Relaxed point defects in Bi4Te3S3 (R3m)

Each is one defect in a periodic cell, named by the atoms that it adds and removes. Nearby atoms may have rearranged, and its site needn't be the most stable one. Unless it was free, the lattice is the bulk crystal's, which may come from another functional.

Pb in place of one Bi atom (Bi27PbS21Te21, charge -1), relaxed in r2SCAN+rVV10:
70
Lattice="-8.3935 -7.269 0 2.0984 -10.9034 0 0 -2.423 19.8775" pbc="T T T"
Bi -4.185 -14.536 0.115
Bi -6.332 -10.893 0.116
Bi -2.139 -10.934 0.117
Bi 2.076 -10.861 0.128
Bi -4.196 -7.281 0.111
Bi -0.005 -7.289 0.122
Bi -2.07 -3.643 0.115
S -6.314 -13.327 1.448
S -2.168 -13.318 1.482
S -4.241 -9.678 1.469
S 0.02 -9.649 1.484
S -2.103 -6.093 1.467
S -6.288 -6.028 1.466
S -0.003 -2.469 1.485
Te -6.267 -15.75 4.333
Te -4.182 -12.113 4.333
Te 0.025 -12.117 4.325
Te -6.274 -8.483 4.328
Te -2.076 -8.49 4.331
Te -4.17 -4.851 4.333
Te 0.022 -4.858 4.334
Bi -6.289 -18.169 6.124
Bi -4.19 -14.534 6.122
Bi -6.293 -10.899 6.123
Bi -2.094 -10.902 6.123
Bi -4.191 -7.267 6.122
Bi 0.007 -7.267 6.127
Bi -2.093 -3.631 6.123
S -4.191 -16.952 7.906
S -6.294 -13.327 7.905
S -2.088 -13.325 7.91
S -4.188 -9.688 7.906
S 0.011 -9.698 7.907
S -2.092 -6.055 7.907
S 0.003 -2.42 7.91
Bi -6.285 -15.745 9.643
Bi -4.182 -12.109 9.642
Bi 0.01 -12.11 9.645
Bi -6.284 -8.476 9.644
Bi -2.088 -8.474 9.642
Bi -4.188 -4.84 9.645
Bi 0.016 -4.841 9.646
Te -6.304 -18.16 11.463
Te -4.208 -14.528 11.464
Te -6.299 -10.885 11.457
Te -2.115 -10.898 11.458
Te -4.201 -7.261 11.457
Te -0.009 -7.261 11.466
Te -2.105 -3.628 11.464
Te -4.139 -16.985 14.626
Te -2.1 -13.354 14.643
Te -6.293 -13.297 14.626
Te -4.186 -9.701 14.649
Te -0.024 -9.731 14.628
Te -2.069 -6.067 14.65
Te 0.001 -2.413 14.643
Bi -0.02 -12.11 16.447
Bi -6.302 -8.462 16.449
Bi -2.089 -8.501 16.445
Pb -6.295 -15.762 16.5
Bi -2.116 -15.77 16.456
Bi -4.228 -12.135 16.451
Bi 0.016 -4.855 16.45
S -6.299 -10.908 18.248
S -2.117 -10.906 18.248
S -4.205 -7.262 18.248
S -6.315 -18.283 18.281
S -4.109 -14.488 18.282
S -0.012 -14.542 18.298
S -0.084 -7.201 18.285

Pb in place of one Bi atom (Bi27PbS21Te21, charge +1), relaxed in r2SCAN+rVV10:
70
Lattice="-8.3935 -7.269 0 2.0984 -10.9034 0 0 -2.423 19.8775" pbc="T T T"
Bi 0.015 -7.288 0.149
Bi -4.181 -14.549 0.156
Bi -6.281 -10.913 0.16
Bi -2.087 -10.901 0.16
Bi -8.378 -7.281 0.164
Bi -4.174 -7.269 0.159
Bi -2.075 -3.638 0.16
S -6.302 -13.363 1.489
S -2.097 -13.334 1.498
S -4.175 -9.701 1.506
S 0.011 -9.689 1.509
S -2.092 -6.059 1.496
S -6.264 -6.037 1.497
S 0.006 -2.431 1.51
Te -4.243 -12.133 4.221
Te -2.103 -8.482 4.218
Te -6.288 -8.442 4.223
Te -0.036 -4.838 4.236
Te -6.292 -15.737 4.276
Te 0.019 -12.134 4.26
Te -4.19 -4.831 4.292
Bi -4.265 -14.5 6.02
Bi -6.36 -10.878 6.021
Bi -2.123 -10.892 5.989
Bi -4.237 -7.224 6.039
Bi -0.073 -7.248 6.015
Bi -6.306 -18.203 6.07
Bi -2.076 -3.625 6.106
S -0.119 -9.76 7.731
S -6.335 -13.163 7.777
S -0.019 -2.379 7.85
S -4.113 -17.027 7.855
S -2.142 -6.038 7.895
S -1.982 -13.241 7.984
S -4.278 -9.854 7.986
Pb -6.469 -15.637 9.217
Bi -0.137 -12.134 9.499
Bi -4.336 -11.98 9.537
Bi -2.039 -8.485 9.616
Bi -4.228 -4.938 9.642
Bi -6.297 -8.377 9.652
Bi -0.068 -4.809 9.662
Te -2.145 -10.927 11.416
Te -4.113 -7.326 11.422
Te -0.037 -7.25 11.405
Te -2.159 -3.555 11.448
Te -6.363 -10.875 11.471
Te -5.875 -17.624 11.634
Te -4.44 -15.171 11.609
Te -6.26 -13.358 14.698
Te -2.074 -13.369 14.703
Te -4.164 -9.705 14.708
Te 0.046 -9.708 14.691
Te -2.067 -6.061 14.709
Te 0.06 -2.417 14.701
Te -4.102 -17.005 14.818
Bi -6.28 -15.763 16.527
Bi -4.176 -12.141 16.507
Bi 0.021 -12.126 16.497
Bi -2.078 -8.495 16.499
Bi 0.026 -4.858 16.506
Bi -2.045 -15.752 16.567
Bi -6.267 -8.523 16.564
S -6.293 -18.196 18.292
S -4.185 -14.523 18.298
S 0.067 -14.52 18.316
S -6.282 -10.954 18.322
S -2.087 -10.922 18.277
S -4.157 -7.289 18.303
S 0.024 -7.258 18.291

Pb in place of one Bi atom (Bi27PbS21Te21, atomic moments summing to 0.6 μB), loosely relaxed in r2SCAN+rVV10:
70
Lattice="-8.3935 -7.269 0 2.0984 -10.9034 0 0 -2.423 19.8775" pbc="T T T"
Bi -2.11 -10.898 0.008
Bi -6.231 -10.842 0.023
Bi -4.275 -7.41 0.098
Bi -0.106 -7.219 0.095
Bi -2.389 -3.725 0.068
Bi -4.362 -14.449 0.245
S -2.24 -13.232 1.44
S -4.141 -9.744 1.406
S -0.157 -9.632 1.39
S -6.35 -13.189 1.472
S -2.209 -6.079 1.45
S -6.652 -7.157 1.645
S -7.681 -9.001 1.662
Te -6.235 -15.784 4.32
Te 0.073 -12.125 4.335
Te -4.161 -12.113 4.369
Te -2.06 -8.481 4.367
Te -4.16 -4.894 4.361
Te 0.08 -4.819 4.356
Te -6.148 -8.547 4.538
Bi -4.159 -14.56 6.14
Bi -2.056 -10.916 6.141
Bi 0.056 -7.281 6.132
Bi -2.053 -3.638 6.135
Bi -6.253 -18.179 6.165
Bi -6.246 -10.952 6.251
Bi -4.106 -7.268 6.252
S -4.167 -16.957 7.94
S -2.074 -13.341 7.914
S 0.04 -9.669 7.923
S 0.018 -2.43 7.93
S -6.259 -13.403 7.973
S -4.123 -9.714 7.955
S -1.989 -6.029 7.963
Bi 0.042 -12.124 9.644
Bi -6.242 -15.76 9.66
Bi -4.147 -12.125 9.67
Bi -6.252 -8.489 9.691
Bi -2.035 -8.481 9.669
Bi 0.062 -4.86 9.673
Bi -4.151 -4.843 9.664
Te -6.292 -18.191 11.468
Te -4.167 -14.541 11.488
Te -6.249 -10.899 11.497
Te -2.074 -10.902 11.469
Te -4.169 -7.261 11.48
Te 0.043 -7.266 11.491
Te -2.067 -3.63 11.464
Te -4.317 -16.959 14.541
Te -6.329 -13.265 14.557
Te -2.101 -13.305 14.553
Te -0.06 -9.663 14.621
Te -4.199 -9.623 14.632
Te -2.104 -6.041 14.58
Te -0.021 -2.399 14.64
Bi -2.17 -15.722 16.338
Bi -6.332 -15.719 16.419
Bi -4.283 -12.108 16.405
Bi -0.091 -12.072 16.382
Bi -6.372 -8.449 16.372
Bi -0.058 -4.872 16.419
Bi -2.13 -8.443 16.452
S -6.339 -17.945 18.136
S -0.214 -14.708 18.085
S -6.193 -10.9 18.101
S -4.279 -14.525 18.194
S -2.126 -10.795 18.204
S -4.171 -7.177 18.337
S -0.085 -7.171 18.268
Pb 1.82 -13.209 19.62

Pb in place of one Bi atom (Bi27PbS21Te21, charge -1), relaxed in HSE06:
70
Lattice="-8.3935 -7.269 0 2.0984 -10.9034 0 0 -2.423 19.8775" pbc="T T T"
Bi -4.163 -14.541 0.084
Bi -6.326 -10.936 0.083
Bi -2.126 -10.853 0.086
Bi -0.037 -7.292 0.083
Bi -4.212 -7.219 0.083
Bi -2.066 -3.625 0.08
Pb 2.092 -10.901 0.168
S -6.301 -13.361 1.395
S -2.079 -13.286 1.394
S -4.243 -9.673 1.392
S -2.111 -6.046 1.391
S -0.01 -2.613 1.45
S -0.192 -9.586 1.451
S -6.131 -5.948 1.452
Te -6.277 -15.762 4.383
Te -4.175 -12.122 4.383
Te 0.024 -12.122 4.384
Te -6.275 -8.486 4.384
Te -2.089 -8.478 4.391
Te -4.164 -4.85 4.389
Te 0.014 -4.867 4.394
Bi -6.293 -18.174 6.167
Bi -4.194 -14.542 6.16
Bi -6.296 -10.908 6.162
Bi -2.097 -10.903 6.162
Bi -4.194 -7.271 6.17
Bi 0 -7.272 6.168
Bi -2.098 -3.638 6.165
S -4.198 -16.955 7.937
S -6.288 -13.328 7.932
S -2.096 -13.329 7.932
S -4.192 -9.695 7.933
S 0.004 -9.701 7.937
S -2.093 -6.058 7.934
S 0.009 -2.422 7.935
Bi -6.286 -15.748 9.651
Bi -4.187 -12.114 9.651
Bi 0.01 -12.111 9.652
Bi -6.286 -8.479 9.65
Bi -2.091 -8.478 9.655
Bi -4.188 -4.844 9.652
Bi 0.009 -4.843 9.653
Te -6.305 -18.168 11.44
Te -4.207 -14.53 11.438
Te -6.303 -10.896 11.434
Te -2.109 -10.898 11.438
Te -4.207 -7.265 11.441
Te -0.011 -7.263 11.44
Te -2.11 -3.628 11.438
Te 0.009 -2.42 14.647
Te -4.189 -16.972 14.652
Te -6.279 -13.314 14.652
Te -2.074 -13.333 14.658
Te -4.188 -9.695 14.655
Te 0.012 -9.703 14.655
Te -2.084 -6.056 14.655
Bi -2.104 -8.481 16.436
Bi -6.286 -15.761 16.459
Bi -2.098 -15.736 16.462
Bi -4.221 -12.119 16.467
Bi -0.001 -12.121 16.462
Bi -6.311 -8.482 16.46
Bi -0.001 -4.838 16.456
S -6.283 -18.12 18.18
S -4.206 -14.533 18.161
S -0.037 -14.544 18.181
S -6.274 -10.927 18.183
S -2.081 -10.894 18.182
S -4.216 -7.282 18.182
S -0.005 -7.239 18.182

Pb in place of one Bi atom (Bi27PbS21Te21, atomic moments summing to 0.7 μB), relaxed in HSE06:
70
Lattice="-8.3935 -7.269 0 2.0984 -10.9034 0 0 -2.423 19.8775" pbc="T T T"
Bi -4.158 -14.544 0.089
Bi -6.332 -10.948 0.09
Bi -2.132 -10.857 0.093
Bi -0.044 -7.303 0.086
Bi -4.217 -7.22 0.086
Bi -2.057 -3.633 0.084
Pb 2.092 -10.902 0.166
S -6.297 -13.362 1.405
S -2.086 -13.288 1.405
S -4.243 -9.685 1.401
S -2.11 -6.053 1.399
S -0.198 -9.59 1.464
S -6.126 -5.946 1.469
S -0.012 -2.631 1.47
Te -6.273 -15.763 4.372
Te -4.174 -12.128 4.37
Te 0.025 -12.126 4.375
Te -6.273 -8.49 4.375
Te -2.085 -8.486 4.381
Te -4.164 -4.856 4.376
Te 0.024 -4.871 4.378
Bi -6.285 -18.181 6.148
Bi -4.185 -14.548 6.144
Bi -6.286 -10.916 6.144
Bi -2.093 -10.913 6.146
Bi 0.007 -7.28 6.149
Bi -2.089 -3.649 6.144
Bi -4.186 -7.279 6.152
S -4.195 -16.961 7.932
S -6.283 -13.333 7.928
S -2.092 -13.333 7.927
S -4.193 -9.7 7.928
S 0.006 -9.703 7.931
S -2.093 -6.061 7.931
S 0.013 -2.423 7.93
Bi -6.287 -15.744 9.657
Bi -4.188 -12.109 9.659
Bi 0.011 -12.108 9.656
Bi -6.289 -8.476 9.657
Bi -2.091 -8.473 9.659
Bi -4.189 -4.838 9.657
Bi 0.008 -4.839 9.654
Te -6.304 -10.9 11.449
Te -2.102 -10.9 11.449
Te -0.009 -7.262 11.449
Te -2.105 -3.632 11.448
Te -6.303 -18.17 11.453
Te -4.205 -14.534 11.451
Te -4.205 -7.263 11.45
Te 0.002 -2.422 14.649
Te -4.194 -16.969 14.654
Te -6.287 -13.318 14.656
Te -2.085 -13.328 14.663
Te -4.195 -9.69 14.654
Te 0.002 -9.703 14.656
Te -2.089 -6.053 14.655
Bi -6.29 -15.769 16.448
Bi -2.113 -8.483 16.421
Bi -0.009 -4.839 16.449
Bi -2.101 -15.733 16.452
Bi -4.232 -12.119 16.458
Bi -0.006 -12.122 16.452
Bi -6.317 -8.485 16.452
S -6.286 -18.126 18.175
S -0.036 -14.553 18.174
S -4.211 -14.533 18.154
S -6.275 -10.922 18.176
S -2.078 -10.892 18.179
S -4.222 -7.292 18.178
S -0.012 -7.236 18.183

Pb in place of one Bi atom (Bi27PbS21Te21, charge +1), relaxed in HSE06:
70
Lattice="-8.3935 -7.269 0 2.0984 -10.9034 0 0 -2.423 19.8775" pbc="T T T"
Bi -4.419 -14.193 0.006
Bi -0.128 -7.198 0.011
S -2.235 -13.212 1.322
S -4.111 -9.76 1.298
S -0.166 -9.61 1.309
S -2.24 -6.093 1.343
S -6.395 -13.164 1.373
S -7.573 -8.943 1.643
S -6.527 -7.161 1.612
Te -6.238 -15.787 4.466
Te -4.16 -12.128 4.491
Te 0.068 -12.128 4.469
Te -2.065 -8.485 4.491
Te -4.151 -4.891 4.49
Te 0.078 -4.838 4.486
Te -6.176 -8.53 4.624
Bi -4.158 -14.562 6.235
Bi -2.064 -10.918 6.23
Bi 0.044 -7.288 6.231
Bi -2.054 -3.638 6.23
Bi -6.253 -18.187 6.263
Bi -6.247 -10.945 6.312
Bi -4.123 -7.274 6.321
S -4.168 -16.961 8.025
S -6.261 -13.389 8.04
S -2.07 -13.343 7.996
S -4.133 -9.717 8.033
S 0.035 -9.688 8.005
S -2.007 -6.048 8.037
S 0.022 -2.443 8.013
Bi -6.253 -15.761 9.72
Bi -4.152 -12.128 9.726
Bi 0.04 -12.128 9.708
Bi -6.256 -8.49 9.732
Bi -2.044 -8.485 9.729
Bi 0.049 -4.864 9.728
Bi -4.152 -4.839 9.723
Te -6.288 -18.198 11.509
Te -4.168 -14.553 11.527
Te -6.256 -10.896 11.52
Te -2.077 -10.908 11.513
Te -4.176 -7.265 11.516
Te 0.031 -7.275 11.535
Te -2.069 -3.635 11.516
Te -4.294 -16.969 14.519
Te -6.337 -13.267 14.497
Te -2.093 -13.323 14.501
Te -0.091 -9.69 14.544
Te -2.097 -6.062 14.53
Te -4.227 -9.615 14.574
Te -0.021 -2.414 14.582
Bi -4.285 -12.044 16.243
Bi -6.393 -15.74 16.301
Bi -2.121 -15.732 16.264
Bi -0.086 -12.097 16.292
Bi -6.407 -8.428 16.302
Bi -2.112 -8.439 16.379
Bi -0.05 -4.881 16.354
S -0.156 -14.678 18.024
S -6.211 -10.972 18.042
S -6.359 -17.943 18.067
S -2.118 -10.827 18.119
S -4.305 -14.654 18.186
S -0.114 -7.178 18.174
S -4.181 -7.189 18.257
Pb 1.885 -13.191 19.593
Bi -2.024 -13.303 19.828
Bi -2.426 -6.178 19.833
Bi -6.245 -13.155 19.874
Bi -4.219 -9.891 19.867
